Relaxed point defects in Al2SbAs (I-42d)

Each is one defect in a periodic cell, named by the atoms that it adds and removes. Nearby atoms may have rearranged, and its site needn't be the most stable one. Unless it was free, the lattice is the bulk crystal's, which may come from another functional.

One As vacancy (Al24As11Sb12, charge +3), relaxed in r2SCAN:
47
Lattice="2.9649 -8.8947 -5.91 2.9649 8.8947 -5.91 8.8947 -2.9649 5.91" pbc="T T T"
Sb 5.853 -2.991 -8.927
Al 7.729 -1.64 -7.789
Al 4.101 1.651 -7.789
Al 4.467 -4.651 -7.381
As 5.935 -5.94 -5.911
Sb 8.841 -2.948 -5.858
Sb 2.954 2.958 -5.868
Al 4.602 -7.448 -4.502
Al 13.178 -4.42 -4.505
Al 10.527 -1.441 -4.503
Al 4.625 4.471 -4.471
Al 7.227 -4.494 -4.414
Al 4.28 -1.82 -4.063
Al 7.574 1.817 -4.031
As 5.997 -8.846 -3.028
Sb 3.032 -5.914 -3.013
As 11.773 -3.012 -3.037
Sb 8.891 5.929 -2.956
Sb 8.9 -5.924 -2.947
As 5.963 -3.037 -2.872
Sb 8.925 -0.068 -2.896
Sb 2.957 0.068 -2.916
As 5.877 3.051 -2.88
Al 10.387 -10.217 -1.516
Al 7.457 -7.589 -1.477
Al 10.328 -4.266 -1.465
Al 1.462 -1.652 -1.483
Al 10.392 1.671 -1.459
Al 4.42 -4.316 -1.406
Al 7.397 -1.647 -1.41
Al 4.483 1.637 -1.416
Al 7.423 4.345 -1.426
Sb 11.858 -5.931 -0.069
As 8.924 -8.903 -0.028
Sb 5.954 -5.956 -0.027
As 8.881 -2.98 0.023
As 2.961 -2.942 -0.009
Sb 5.972 0.021 0.019
As 8.884 2.967 -0.007
Al 10.211 -7.403 1.445
Al 4.341 -1.488 1.436
Al 7.569 -4.453 1.502
Al 10.179 -1.497 1.479
Al 7.592 1.503 1.502
As 8.904 -5.947 2.94
As 8.908 0.008 2.949
Sb 8.885 -2.963 5.869

One As vacancy (Al24As11Sb12, charge -3), relaxed in r2SCAN:
47
Lattice="2.9649 -8.8947 -5.91 2.9649 8.8947 -5.91 8.8947 -2.9649 5.91" pbc="T T T"
Sb 5.926 0.006 -11.808
Sb 6.002 -2.868 -8.808
Sb 5.888 2.822 -8.723
Al 4.446 -4.494 -7.373
Al 7.156 -0.751 -7.21
Al 4.772 0.646 -7.085
Sb 8.784 -2.814 -6.01
As 5.924 -5.873 -5.913
Sb 3.096 2.81 -5.938
Sb 8.808 2.884 -5.876
As 5.933 5.896 -5.908
Sb 3.033 -2.885 -5.788
Al 4.773 -0.899 -4.704
Al 7.017 0.942 -4.729
Al 4.617 -7.364 -4.414
Al 13.173 -4.489 -4.421
Al 7.231 -4.327 -4.448
Al 10.539 -1.533 -4.43
Al 4.587 4.407 -4.386
As 5.95 -8.884 -2.984
Sb 8.867 -5.871 -2.975
As 5.858 -2.822 -3.044
Sb 8.914 -0.013 -2.982
As 5.979 2.847 -3.043
Sb 8.899 5.915 -2.961
As 11.89 -2.994 -2.948
Sb 2.923 0.019 -2.932
As 11.872 2.929 -2.94
Al 10.377 -10.208 -1.476
Al 7.401 -7.536 -1.49
Al 4.476 -4.293 -1.536
Al 10.413 -4.313 -1.458
Al 7.423 -1.661 -1.514
Al 1.486 -1.645 -1.46
Al 10.424 1.545 -1.463
Al 4.431 1.684 -1.5
Al 7.324 4.281 -1.524
As 8.9 -8.884 0.007
As 8.892 -2.977 0.014
Sb 5.927 0.003 -0.026
As 8.888 2.95 -0.035
Al 10.293 -7.463 1.529
Al 7.548 -4.511 1.454
Al 4.291 -1.484 1.462
Al 10.218 -1.443 1.494
Al 7.535 1.512 1.469
As 8.88 0.062 2.967

One As vacancy (Al24As11Sb12, charge +1), relaxed in r2SCAN:
47
Lattice="2.9649 -8.8947 -5.91 2.9649 8.8947 -5.91 8.8947 -2.9649 5.91" pbc="T T T"
Sb 5.91 -2.952 -8.862
Sb 5.961 2.944 -8.853
Al 4.453 -4.613 -7.389
Al 7.383 -1.298 -7.394
Al 4.531 1.27 -7.352
As 5.939 -5.915 -5.906
Sb 3.022 -2.934 -5.909
Sb 8.886 -2.924 -5.89
Sb 2.987 2.925 -5.908
Sb 8.829 2.932 -5.941
Al 4.618 -7.409 -4.452
Al 13.191 -4.441 -4.463
Al 7.181 1.414 -4.463
Al 7.266 -4.439 -4.425
Al 10.578 -1.462 -4.418
Al 4.659 -1.401 -4.444
Al 4.601 4.458 -4.444
As 5.948 -2.934 -2.972
Sb 2.977 0.031 -2.967
Sb 8.869 -0.037 -2.965
As 5.89 2.949 -2.977
Sb 8.885 5.934 -2.955
As 5.92 -8.874 -2.943
Sb 8.896 -5.924 -2.948
As 11.892 -2.984 -2.925
Al 10.384 -10.213 -1.489
Al 7.417 -7.562 -1.471
Al 4.429 -4.254 -1.498
Al 10.376 -4.297 -1.466
Al 1.485 -1.644 -1.505
Al 4.442 1.645 -1.455
Al 10.368 1.632 -1.511
Al 7.406 4.281 -1.514
Al 7.403 -1.648 -1.443
As 8.921 -8.876 -0.004
As 2.95 -2.951 -0.011
As 8.873 -3.003 0.01
Sb 0.016 0.008 -0.031
Sb 5.915 0.002 0.02
As 8.884 2.956 -0.008
Al 10.242 -7.41 1.498
Al 7.524 -4.477 1.484
Al 4.271 -1.49 1.489
Al 10.197 -1.494 1.475
Al 7.562 1.486 1.483
As 8.89 -5.94 2.94
As 8.897 0.008 2.946

One As vacancy (Al24As11Sb12, charge -1), relaxed in r2SCAN:
47
Lattice="2.9649 -8.8947 -5.91 2.9649 8.8947 -5.91 8.8947 -2.9649 5.91" pbc="T T T"
Sb 5.925 -2.991 -8.977
Al 6.998 -0.971 -7.546
Al 4.827 0.952 -7.548
Al 4.468 -4.513 -7.376
Sb 8.719 -2.73 -6.019
Sb 3.14 2.705 -5.999
As 5.954 -5.834 -5.889
As 5.908 5.888 -5.915
Sb 3.209 -2.723 -5.826
Sb 8.664 2.734 -5.826
Al 4.632 -7.356 -4.486
Al 13.145 -4.485 -4.503
Al 10.538 -1.434 -4.497
Al 4.597 4.35 -4.469
Al 7.29 -4.329 -4.412
Al 4.99 -1.06 -4.277
Al 6.89 1.041 -4.294
As 5.899 -8.873 -3.009
Sb 2.978 -5.912 -3.015
As 11.854 -2.973 -3.044
Sb 8.866 5.926 -2.958
Sb 8.9 -5.882 -2.936
As 5.947 -2.948 -2.868
Sb 8.92 -0.066 -2.895
Sb 2.962 0.019 -2.868
As 5.905 2.931 -2.929
As 11.857 2.927 -2.949
Al 10.384 -10.198 -1.512
Al 7.355 -7.541 -1.496
Al 4.445 -4.342 -1.456
Al 10.437 -4.267 -1.453
Al 1.468 -1.654 -1.468
Al 10.447 1.527 -1.461
Al 7.323 4.342 -1.477
Al 7.461 -1.694 -1.388
Al 4.422 1.686 -1.415
As 8.863 2.931 -0.06
As 8.939 -8.807 -0.045
Sb 5.926 -0.004 0.019
As 8.878 -3.064 0.089
Al 10.326 -7.299 1.429
Al 7.447 -4.582 1.494
Al 4.255 -1.496 1.464
Al 10.253 -1.512 1.5
Al 7.556 1.493 1.493
As 8.93 0.038 2.955
Sb 8.884 -2.947 5.889

One As vacancy (Al24As11Sb12, charge -2, atomic moments summing to 0.4 μB), relaxed in r2SCAN:
47
Lattice="2.9649 -8.8947 -5.91 2.9649 8.8947 -5.91 8.8947 -2.9649 5.91" pbc="T T T"
Sb 5.961 -2.937 -8.894
Sb 5.904 2.875 -8.801
Al 4.447 -4.509 -7.373
Al 7.078 -0.902 -7.4
Al 4.836 0.775 -7.263
Sb 8.752 -2.776 -6.001
Sb 3.122 2.756 -5.961
As 5.931 -5.857 -5.9
Sb 8.742 2.824 -5.856
As 5.925 5.89 -5.917
Sb 3.11 -2.817 -5.804
Al 13.159 -4.482 -4.458
Al 10.545 -1.486 -4.45
Al 4.894 -0.947 -4.545
Al 6.941 1.05 -4.492
Al 4.618 -7.364 -4.446
Al 7.248 -4.33 -4.426
Al 4.595 4.384 -4.43
As 5.926 -8.886 -3.001
Sb 8.875 -5.878 -2.953
As 11.888 -2.982 -2.974
As 5.888 -2.859 -2.982
As 5.94 2.902 -2.973
Sb 8.886 5.921 -2.962
Sb 2.949 0.019 -2.912
Sb 8.912 -0.031 -2.942
As 11.868 2.926 -2.947
Al 10.381 -10.206 -1.494
Al 7.374 -7.546 -1.49
Al 4.463 -4.309 -1.514
Al 10.425 -4.296 -1.454
Al 1.484 -1.651 -1.471
Al 7.435 -1.677 -1.461
Al 10.438 1.538 -1.462
Al 4.419 1.684 -1.457
Al 7.33 4.32 -1.494
As 8.915 -8.855 -0.017
As 8.885 -3.014 0.043
Sb 5.925 0.002 -0.011
As 8.877 2.944 -0.041
Al 10.309 -7.402 1.485
Al 7.506 -4.543 1.469
Al 4.278 -1.493 1.457
Al 10.233 -1.476 1.497
Al 7.539 1.505 1.48
As 8.899 0.05 2.958
Sb 8.89 -2.957 5.903

One As vacancy (Al24As11Sb12, charge -4, atomic moments summing to 0.3 μB), relaxed in r2SCAN:
47
Lattice="2.9649 -8.8947 -5.91 2.9649 8.8947 -5.91 8.8947 -2.9649 5.91" pbc="T T T"
Sb 5.937 -0.002 -11.804
Sb 5.987 -2.873 -8.788
As 8.86 -0.028 -8.831
Sb 5.888 2.864 -8.738
Al 4.437 -4.52 -7.372
Al 7.055 -0.837 -7.065
Al 4.851 0.793 -6.989
Sb 8.807 -2.863 -5.993
Sb 3.056 2.878 -5.953
As 5.92 -5.906 -5.909
As 11.852 -0.005 -5.893
Sb 8.82 2.886 -5.863
As 5.941 5.908 -5.907
Sb 3.031 -2.893 -5.806
Al 6.902 0.971 -4.852
Al 4.913 -0.967 -4.823
Al 4.615 -7.381 -4.382
Al 13.165 -4.471 -4.396
Al 7.244 -4.365 -4.438
Al 10.519 -1.543 -4.402
Al 4.571 4.429 -4.386
As 5.969 2.864 -3.05
Sb 8.882 -5.897 -2.96
As 5.874 -2.861 -3.034
Sb 2.989 -0.021 -3.002
Sb 8.858 0.031 -3.03
Sb 8.894 5.914 -2.963
As 11.93 -2.941 -2.914
As 11.865 2.947 -2.946
Al 10.372 -10.221 -1.466
Al 7.386 -7.555 -1.481
Al 4.502 -4.298 -1.522
Al 10.44 -4.297 -1.474
Al 7.432 -1.656 -1.537
Al 1.512 -1.628 -1.486
Al 10.384 1.564 -1.478
Al 4.43 1.673 -1.525
Al 7.313 4.276 -1.514
As 8.91 -2.961 -0.003
Sb 5.925 -0.003 -0.031
As 8.879 2.966 -0.026
Al 7.56 -4.492 1.434
Al 10.283 -7.446 1.51
Al 4.272 -1.46 1.486
Al 10.252 -1.449 1.486
Al 7.543 1.498 1.466
As 8.882 0.03 2.963

One Sb vacancy (Al24As12Sb11, charge +3), relaxed in r2SCAN:
47
Lattice="2.9649 -8.8947 -5.91 2.9649 8.8947 -5.91 8.8947 -2.9649 5.91" pbc="T T T"
Sb 5.977 -2.952 -8.875
As 8.922 -0.038 -8.852
Sb 5.886 2.947 -8.86
Al 4.427 -4.558 -7.37
Al 7.389 -1.29 -7.351
Al 4.454 1.289 -7.351
As 5.95 -5.902 -5.962
Sb 8.875 -2.957 -5.926
As 5.928 0.01 -5.881
As 11.853 -0.009 -5.875
Sb 8.899 2.957 -5.894
As 5.944 5.897 -5.862
Al 7.254 -4.414 -4.426
Al 4.603 -1.474 -4.421
Al 10.492 -1.502 -4.443
Al 7.263 1.484 -4.415
Al 4.589 4.391 -4.437
Al 12.878 -4.75 -4.163
Al 4.925 -7.105 -4.15
Sb 8.896 -5.921 -2.97
As 5.912 -2.959 -2.956
As 11.845 -2.939 -2.956
Sb 8.901 -0.003 -2.963
As 11.847 2.934 -2.974
As 5.929 2.96 -2.957
Sb 8.904 5.874 -2.963
Sb 2.945 0.052 -2.945
Al 10.088 -9.922 -1.779
Al 1.785 -1.939 -1.751
Al 7.424 -7.547 -1.465
Al 4.477 -4.307 -1.477
Al 10.353 -4.281 -1.474
Al 7.414 -1.643 -1.504
Al 4.486 1.635 -1.467
Al 10.402 1.587 -1.48
Al 7.359 4.305 -1.475
As 8.89 2.957 -0.077
Sb 11.856 -5.894 -0.003
As 8.882 -2.958 -0.024
Sb 5.949 -0.007 -0.023
Sb 11.858 -0.027 -0.003
Al 10.248 -7.399 1.435
Al 7.605 -4.444 1.439
Al 10.19 -1.495 1.441
Al 7.556 1.497 1.445
Al 4.332 -1.466 1.452
As 8.927 0.032 2.929

One Sb vacancy (Al24As12Sb11, charge -3), relaxed in r2SCAN:
47
Lattice="2.9649 -8.8947 -5.91 2.9649 8.8947 -5.91 8.8947 -2.9649 5.91" pbc="T T T"
Sb 5.872 -2.822 -9.068
Al 4.475 -4.528 -7.505
Al 7.395 -1.318 -7.478
Al 4.428 1.318 -7.48
As 5.906 -5.886 -5.987
Sb 8.893 -2.96 -5.969
As 5.889 -0.018 -5.926
As 5.961 5.926 -5.871
Al 13.551 -4.138 -5.152
Al 4.236 -7.674 -5.138
Al 7.246 -4.454 -4.479
Al 7.247 1.462 -4.468
Al 4.531 -1.463 -4.38
Al 10.548 -1.479 -4.443
Al 4.609 4.457 -4.428
As 5.808 -8.833 -3.108
Sb 3.009 -6.031 -3.099
As 11.969 -3.02 -3.136
Sb 8.898 -5.927 -2.969
As 5.924 -2.974 -2.957
Sb 8.875 -0.026 -2.963
As 5.933 2.939 -2.971
Sb 2.853 -0.062 -2.795
Al 10.443 -4.247 -1.553
Al 7.368 -7.608 -1.535
Al 4.402 -4.338 -1.516
Al 4.431 1.64 -1.486
Al 10.371 1.643 -1.498
Al 7.453 4.249 -1.495
Al 7.4 -1.647 -1.44
Al 10.665 -10.528 -0.772
Al 1.206 -1.32 -0.792
As 8.893 -8.859 0.023
Sb 5.951 -5.919 0.013
Sb 11.849 -5.923 -0.019
As 8.926 -2.974 0.005
Sb 5.919 -0.005 0.047
Sb 11.862 -0.028 -0.01
As 8.916 2.939 0.011
Al 7.624 1.428 1.545
Al 10.18 -7.361 1.559
Al 7.605 -4.447 1.562
Al 4.323 -1.531 1.596
Al 10.228 -1.478 1.557
As 8.969 -5.813 3.126
Sb 6.08 -2.915 3.136
As 8.858 -0.111 3.108

One Sb vacancy (Al24As12Sb11, charge +1), relaxed in r2SCAN:
47
Lattice="2.9649 -8.8947 -5.91 2.9649 8.8947 -5.91 8.8947 -2.9649 5.91" pbc="T T T"
Sb 5.956 -2.929 -8.905
As 8.849 -0.025 -8.912
Sb 5.898 2.928 -8.907
Al 4.435 -4.571 -7.418
Al 7.397 -1.319 -7.37
Al 4.446 1.314 -7.381
As 5.899 -5.946 -5.961
Sb 8.873 -2.983 -5.918
As 5.907 -0.006 -5.888
As 11.865 0.001 -5.886
Sb 2.972 2.962 -5.917
As 5.922 5.949 -5.881
Al 4.543 -7.453 -4.529
Al 13.237 -4.432 -4.498
Al 7.226 -4.469 -4.433
Al 4.574 -1.489 -4.403
Al 10.513 -1.489 -4.439
Al 7.26 1.475 -4.436
Al 4.615 4.434 -4.431
Sb 8.899 -5.932 -2.975
As 5.925 -2.966 -2.96
As 11.907 -2.952 -3.018
Sb 8.9 -0.003 -2.961
As 5.941 2.959 -2.963
Sb 2.928 0.016 -2.904
Sb 8.943 5.905 -2.917
Al 7.4 -7.572 -1.53
Al 4.437 -4.298 -1.518
Al 10.405 -4.293 -1.523
Al 7.422 -1.645 -1.483
Al 4.466 1.642 -1.486
Al 10.387 1.631 -1.49
Al 7.403 4.283 -1.478
Al 10.397 -10.237 -1.423
Al 1.433 -1.543 -1.35
Sb 5.929 -5.933 -0.009
Sb 11.856 -5.916 -0.01
As 8.922 -2.971 -0.033
Sb 5.95 0.004 -0.005
As 8.923 2.972 -0.02
Al 10.219 -7.367 1.497
Al 7.597 -4.447 1.459
Al 4.332 -1.48 1.496
Al 10.23 -1.492 1.465
Al 7.584 1.475 1.5
As 8.906 -5.868 3.019
As 8.913 -0.043 2.984

One Sb vacancy (Al24As12Sb11, charge -1), relaxed in r2SCAN:
47
Lattice="2.9649 -8.8947 -5.91 2.9649 8.8947 -5.91 8.8947 -2.9649 5.91" pbc="T T T"
Sb 5.819 -2.75 -9.105
Al 4.431 -4.551 -7.517
Al 7.374 -1.33 -7.463
Al 4.427 1.335 -7.442
As 5.92 -5.908 -6.02
Sb 8.863 -2.961 -5.953
As 5.912 0.002 -5.942
As 11.854 0.029 -5.811
Al 4.629 -7.844 -4.948
Al 13.13 -4.005 -4.862
Al 7.255 -4.491 -4.473
Al 7.232 1.501 -4.466
Al 4.561 4.522 -4.463
Al 4.613 -1.503 -4.449
Al 10.443 -1.429 -4.4
Sb 3.039 -6.136 -3.166
As 5.927 -8.925 -3.022
Sb 8.901 -5.955 -2.958
As 5.953 -2.989 -2.982
As 11.805 -2.934 -2.996
Sb 3.017 0.025 -2.964
As 5.909 3.011 -3.018
Sb 8.842 0.059 -2.92
Sb 8.942 5.878 -2.88
Al 4.456 -4.398 -1.591
Al 7.419 -7.611 -1.499
Al 10.373 -4.286 -1.488
Al 7.398 -1.641 -1.452
Al 4.489 1.684 -1.523
Al 10.388 1.716 -1.468
Al 7.389 4.241 -1.481
Al 1.621 -1.173 -1.029
Al 10.315 -10.679 -0.932
Sb 5.973 -5.938 0.011
Sb 11.856 -5.933 -0.016
As 3.022 -2.989 -0.024
As 8.901 -2.964 0.011
Sb 5.925 0.008 0.022
Sb 11.846 0.013 -0.015
As 8.868 2.956 0.042
Al 7.635 -4.467 1.546
Al 4.35 -1.55 1.522
Al 10.214 -1.473 1.525
Al 10.246 -7.354 1.601
Al 7.605 1.375 1.595
As 9.026 -5.74 3.183
As 8.826 -0.217 3.171

One Sb vacancy (Al24As12Sb11, charge -2, atomic moments summing to 0.4 μB), relaxed in r2SCAN:
47
Lattice="2.9649 -8.8947 -5.91 2.9649 8.8947 -5.91 8.8947 -2.9649 5.91" pbc="T T T"
Sb 5.843 -2.779 -9.1
Al 4.454 -4.536 -7.529
Al 7.384 -1.313 -7.487
Al 4.424 1.331 -7.453
As 5.908 -5.899 -6.019
Sb 8.869 -2.956 -5.967
As 5.906 -0.004 -5.941
As 11.865 0.006 -5.846
Al 4.364 -7.753 -5.102
Al 13.24 -4.061 -4.916
Al 7.247 -4.483 -4.485
Al 7.239 1.49 -4.47
Al 4.586 4.501 -4.46
Al 4.587 -1.491 -4.429
Al 10.481 -1.45 -4.416
As 5.844 -8.866 -3.104
Sb 3.014 -6.085 -3.131
Sb 8.898 -5.951 -2.97
As 5.943 -2.991 -2.974
As 11.847 -2.973 -3.029
As 5.923 2.991 -3.001
Sb 2.966 -0.011 -2.907
Sb 8.853 0.029 -2.935
Sb 9.028 5.956 -2.78
Al 4.438 -4.379 -1.555
Al 7.395 -7.63 -1.532
Al 10.386 -4.283 -1.498
Al 4.471 1.668 -1.508
Al 10.38 1.691 -1.476
Al 7.424 4.26 -1.493
Al 7.398 -1.646 -1.448
Al 1.469 -1.256 -0.985
Al 10.574 -10.661 -0.749
Sb 5.978 -5.936 0.009
Sb 11.853 -5.939 -0.015
As 3.04 -2.978 0.012
As 8.907 -2.967 0.015
Sb 5.925 -0.001 0.031
Sb 11.852 0 -0.014
As 8.874 2.944 0.028
Al 10.223 -1.466 1.538
Al 10.206 -7.365 1.58
Al 7.611 -4.443 1.565
Al 4.355 -1.534 1.575
Al 7.62 1.39 1.57
As 8.849 -0.166 3.138
As 8.999 -5.773 3.154

One Sb vacancy (Al24As12Sb11, charge -4, atomic moments summing to 0.3 μB), loosely relaxed in r2SCAN:
47
Lattice="2.9649 -8.8947 -5.91 2.9649 8.8947 -5.91 8.8947 -2.9649 5.91" pbc="T T T"
Sb 5.886 -2.832 -9.038
Al 4.481 -4.549 -7.502
Al 7.422 -1.331 -7.457
Al 4.428 1.325 -7.471
As 5.851 -5.946 -5.957
Sb 8.888 -2.982 -5.93
As 5.896 -0.018 -5.922
Sb 2.976 2.955 -5.922
Al 4.113 -7.797 -5.109
Al 13.668 -4.028 -5.096
Al 7.217 -4.497 -4.476
Al 7.25 1.468 -4.462
Al 4.528 -1.464 -4.386
Al 10.564 -1.49 -4.424
Al 4.62 4.481 -4.43
As 5.835 -8.841 -3.063
Sb 3.012 -6.035 -3.098
As 11.951 -3.026 -3.085
Sb 8.894 -5.939 -2.958
As 5.915 -2.982 -2.959
Sb 8.881 -0.019 -2.953
As 5.937 2.952 -2.967
Sb 2.858 -0.049 -2.819
Al 7.4 -7.661 -1.509
Al 4.379 -4.334 -1.51
Al 10.421 -4.239 -1.53
Al 4.414 1.653 -1.485
Al 10.375 1.673 -1.493
Al 7.468 4.265 -1.486
Al 7.386 -1.642 -1.443
Al 1.139 -1.258 -0.854
Al 10.745 -10.596 -0.846
As 8.936 -8.92 0.011
Sb 5.952 -5.932 -0.01
Sb 11.845 -5.933 -0.02
As 8.9 -2.968 0.015
As 2.969 -2.934 0.011
Sb 5.919 0.019 0.041
As 8.968 3.014 0.022
Al 10.178 -7.392 1.545
Al 10.224 -1.456 1.543
Al 7.652 1.483 1.501
Al 7.581 -4.459 1.554
Al 4.313 -1.522 1.586
As 8.966 -5.832 3.08
Sb 6.066 -2.911 3.108
As 8.85 -0.068 3.052

One Al vacancy (Al23As12Sb12, charge -3), relaxed in r2SCAN:
47
Lattice="2.9649 -8.8947 -5.91 2.9649 8.8947 -5.91 8.8947 -2.9649 5.91" pbc="T T T"
Sb 5.919 -2.919 -8.881
Al 4.514 1.404 -7.462
Al 4.539 -4.627 -7.365
Al 7.51 -1.302 -7.428
As 5.832 -6.027 -5.863
Sb 8.892 -2.988 -5.873
As 5.936 -0.009 -5.944
Sb 2.966 2.952 -5.91
Sb 3.121 -8.732 -5.721
Al 7.19 -4.53 -4.505
Al 13.241 -4.377 -4.534
Al 7.263 1.486 -4.472
Al 4.595 -1.476 -4.443
Al 10.569 -1.492 -4.442
Al 4.602 4.482 -4.436
Sb 3.104 -6.054 -3.126
As 5.845 -8.805 -3.01
As 5.912 -2.998 -2.973
As 11.88 -2.975 -2.954
Sb 8.891 -0.013 -2.965
As 5.942 2.962 -2.981
Sb 8.855 -5.959 -2.945
Sb 2.963 -0.003 -2.926
Al 7.378 -7.693 -1.501
Al 4.335 -4.343 -1.543
Al 10.381 -4.313 -1.494
Al 7.37 -1.647 -1.48
Al 10.373 1.645 -1.475
Al 7.416 4.299 -1.485
Al 10.439 -10.299 -1.392
Al 1.387 -1.565 -1.382
Al 4.399 1.733 -1.444
Sb 5.934 -5.934 -0.061
As 8.935 -8.886 0.023
Sb 11.855 -5.958 -0.001
As 8.887 -2.972 -0.01
As 2.965 -2.94 -0.003
Sb 5.881 -0.003 0.002
As 8.878 2.953 0.007
Al 7.541 -4.464 1.472
Al 10.212 -1.482 1.501
Al 7.549 1.459 1.49
Al 10.268 -7.456 1.586
Al 4.218 -1.436 1.571
Sb 5.941 -2.947 2.948
As 8.886 -5.911 2.962
As 8.89 0.001 2.984

One Al vacancy (Al23As12Sb12, charge -2, atomic moments summing to 0.5 μB), relaxed in r2SCAN:
47
Lattice="2.9649 -8.8947 -5.91 2.9649 8.8947 -5.91 8.8947 -2.9649 5.91" pbc="T T T"
Sb 5.928 -2.917 -8.889
Al 4.551 -4.628 -7.378
Al 7.509 -1.313 -7.42
Al 4.468 1.296 -7.42
Sb 8.898 -2.995 -5.878
As 5.941 -0.035 -5.92
Sb 2.987 2.958 -5.923
As 5.808 -6.027 -5.846
Sb 3.068 -8.682 -5.693
Al 7.199 -4.536 -4.517
Al 13.222 -4.39 -4.515
Al 7.252 1.485 -4.455
Al 4.586 -1.488 -4.425
Al 10.555 -1.494 -4.441
Al 4.613 4.48 -4.434
Sb 3.004 -6.073 -3.079
As 5.828 -8.8 -3.005
Sb 8.851 -5.966 -2.953
As 5.933 -2.999 -2.984
As 11.846 -3 -2.957
Sb 8.891 -0.012 -2.963
As 5.935 2.966 -2.971
Sb 2.968 0.019 -2.923
Al 7.376 -7.688 -1.513
Al 4.426 -4.358 -1.543
Al 10.353 -4.323 -1.492
Al 7.371 -1.642 -1.475
Al 10.384 1.641 -1.485
Al 7.422 4.3 -1.489
Al 10.428 -10.26 -1.423
Al 1.435 -1.528 -1.359
Al 4.392 1.746 -1.429
As 8.912 -8.889 0.009
Sb 5.953 -5.955 -0.033
Sb 11.87 -5.948 -0.025
As 2.978 -2.959 -0.021
As 8.886 -2.966 -0.01
Sb 5.884 0.012 -0.004
As 8.891 2.953 -0.005
Al 10.251 -7.431 1.5
Al 7.563 -4.456 1.479
Al 10.219 -1.481 1.488
Al 4.226 -1.426 1.547
Al 7.556 1.468 1.483
Sb 5.947 -2.945 2.948
As 8.927 -5.897 2.992
As 8.906 0.014 2.966

One interstitial As atom (Al24As13Sb12, charge +1), loosely relaxed in r2SCAN:
49
Lattice="2.9649 -8.8947 -5.91 2.9649 8.8947 -5.91 8.8947 -2.9649 5.91" pbc="T T T"
As 8.82 -0.031 -8.875
Sb 5.96 -3.034 -8.817
Sb 5.885 2.987 -8.84
Al 4.29 -4.566 -7.435
Al 7.4 -1.387 -7.367
Al 4.498 1.293 -7.351
As 5.633 -5.907 -5.927
Sb 8.945 -2.986 -5.857
As 5.982 -0.03 -5.883
Sb 3.046 2.917 -5.877
As 5.915 5.937 -5.91
As 8.881 -5.942 -5.691
Al 7.057 -4.463 -4.476
Al 4.482 -7.422 -4.405
Al 13.331 -4.455 -4.404
Al 4.56 -1.45 -4.449
Al 10.608 -1.493 -4.388
Al 7.308 1.457 -4.413
Al 4.658 4.431 -4.394
As 11.943 -2.984 -2.967
As 5.875 -2.911 -2.955
Sb 2.933 0.033 -2.981
Sb 8.801 -5.905 -2.898
Sb 8.981 0.02 -2.941
As 6.001 2.949 -2.9
Al 10.347 -10.225 -1.507
Al 7.315 -7.65 -1.468
Al 4.424 -4.266 -1.48
Al 10.382 -4.2 -1.514
Al 1.492 -1.628 -1.494
Al 7.423 -1.59 -1.538
Al 10.584 1.608 -1.508
Al 4.28 1.725 -1.444
Al 7.599 4.213 -1.415
As 8.88 -8.905 -0.029
Sb 5.926 -5.909 -0.021
Sb 11.792 -5.873 -0.041
As 8.861 -2.922 -0.044
Sb 5.872 -0.002 -0.009
As 9.212 2.943 -0.022
Al 10.221 -7.407 1.434
Al 7.583 -4.435 1.447
Al 10.196 -1.459 1.448
Al 7.712 1.528 1.36
Al 4.244 -1.493 1.504
As 8.948 -5.903 2.891
Sb 5.931 -2.97 2.922
As 8.827 -0.001 2.905
Sb 8.888 -2.958 5.864

One interstitial As atom (Al24As13Sb12, charge +3), relaxed in r2SCAN:
49
Lattice="2.9649 -8.8947 -5.91 2.9649 8.8947 -5.91 8.8947 -2.9649 5.91" pbc="T T T"
Sb 5.915 -3 -8.897
As 8.852 -0.046 -8.849
Al 4.473 -4.577 -7.377
Al 7.32 -1.34 -7.425
Al 4.478 1.35 -7.405
As 5.96 -5.917 -5.853
Sb 8.899 -2.931 -5.903
As 5.919 0 -5.922
Sb 2.978 2.971 -5.927
Sb 2.965 8.874 -5.896
As 8.905 -5.915 -5.767
Al 4.565 -1.452 -4.47
Al 7.298 1.45 -4.491
Al 4.604 4.457 -4.458
Al 4.586 -7.443 -4.395
Al 13.184 -4.43 -4.406
Al 10.596 -1.47 -4.416
Al 7.134 -4.297 -4.334
Sb 2.97 -5.899 -2.981
As 11.894 -2.94 -2.961
Sb 2.901 -0.04 -2.989
Sb 8.911 -0.009 -3
As 5.987 2.969 -2.999
As 11.842 2.976 -2.951
Sb 8.844 -5.914 -2.905
As 5.846 -2.858 -2.891
Al 4.4 1.588 -1.602
Al 7.513 4.371 -1.609
Al 7.331 -7.66 -1.451
Al 4.417 -4.283 -1.471
Al 10.438 -4.224 -1.488
Al 1.455 -1.659 -1.458
Al 7.469 -1.618 -1.508
Al 10.38 1.604 -1.519
Al 10.392 -10.234 -1.427
As 8.898 -8.889 -0.018
Sb 5.95 -5.9 -0.034
Sb 11.831 -5.944 -0.014
As 2.958 -2.96 -0.007
As 8.9 -2.963 -0.031
Sb 5.923 -0.025 0.03
As 8.864 2.931 0.033
Al 7.605 -4.457 1.447
Al 10.233 -1.483 1.435
Al 10.193 -7.403 1.484
Al 4.228 -1.5 1.5
Al 7.66 1.354 1.592
Sb 6.011 -2.895 2.881
As 8.967 -0.077 3.033
